Relaxed structures from a DFT study of Hf on Y's site in YAl3N4 (Cm)

They can include metastable forms and reference structures, such as a clean host or a free molecule. Learned potentials proposed many of the starting structures, and made any amorphous part.

A periodic cell (Al27HfN36Y8, net moment 1 μB), relaxed in DD-RSH-CAM:
72
Lattice="0 -9.8123 0 9.1326 0 5.0285 -8.6343 -4.9061 5.0669" pbc="T T T"
N 0.127 -1.484 1.243
N 0.145 -8.286 1.311
N 0.144 -4.918 1.31
Al 1.853 -8.194 2.072
Al 1.835 -4.914 2.073
Al 1.836 -1.592 2.059
Al -1.324 -8.197 2.442
Al -1.327 -4.91 2.42
Al -1.332 -1.601 2.42
N -1.215 -9.812 3.447
N 4.754 -8.186 3.436
N -1.2 -6.551 3.417
N 4.69 -4.897 3.437
N -1.203 -3.251 3.385
N 4.717 -1.637 3.46
N 1.302 -8.175 3.941
N 1.294 -4.905 3.944
N 1.292 -1.624 3.921
N -4.616 -9.802 3.964
N -4.615 -6.542 3.978
N -4.631 -3.283 3.999
Al 0.411 -6.541 4.442
Al 0.4 -3.265 4.425
Al -5.514 -11.437 4.481
Al 0.401 -9.807 4.455
Al -5.518 -8.178 4.474
Al 6.36 -8.154 4.457
Al -5.506 -4.923 4.521
Al 6.314 -4.894 4.451
Al 6.327 -1.665 4.48
Y 3.236 -8.171 5.02
Y -2.68 -6.542 5.049
Y -2.671 -3.28 5.041
Y -2.701 -9.807 5.057
Y -8.608 -8.153 5.075
Y 3.201 -4.9 5.063
Y 3.2 -1.661 5.063
N -2.578 -11.454 6.378
N 3.358 -9.805 6.355
N -2.575 -8.169 6.403
N 3.348 -6.548 6.39
N -2.549 -4.912 6.406
N 3.298 -3.289 6.444
N -5.823 -11.455 6.533
N 0.098 -9.809 6.501
N -5.849 -8.16 6.514
N 6.033 -8.174 6.495
N 0.109 -6.545 6.508
N -5.784 -4.904 6.546
N 6.004 -4.903 6.503
N 0.08 -3.268 6.464
N 6.004 -1.64 6.501
Al -0.873 -11.448 7.13
Al 5.054 -9.809 7.118
Al -0.867 -8.179 7.145
Al 5.058 -6.538 7.129
Al -0.837 -4.901 7.118
Al 5.027 -3.281 7.149
Al -4.033 -11.449 7.514
Al 1.89 -9.8 7.486
Al -4.056 -8.169 7.513
Al 1.877 -6.583 7.501
Al -4.024 -4.914 7.521
Al 1.801 -13.071 7.582
N 2.033 -11.389 8.478
N 2.001 -8.193 8.484
N 1.968 -4.992 8.574
N -1.443 -11.408 8.996
N -1.407 -8.181 9.021
N -1.348 -4.942 9.055
Hf 0.487 -14.64 9.987
Y 0.506 -11.505 10.033
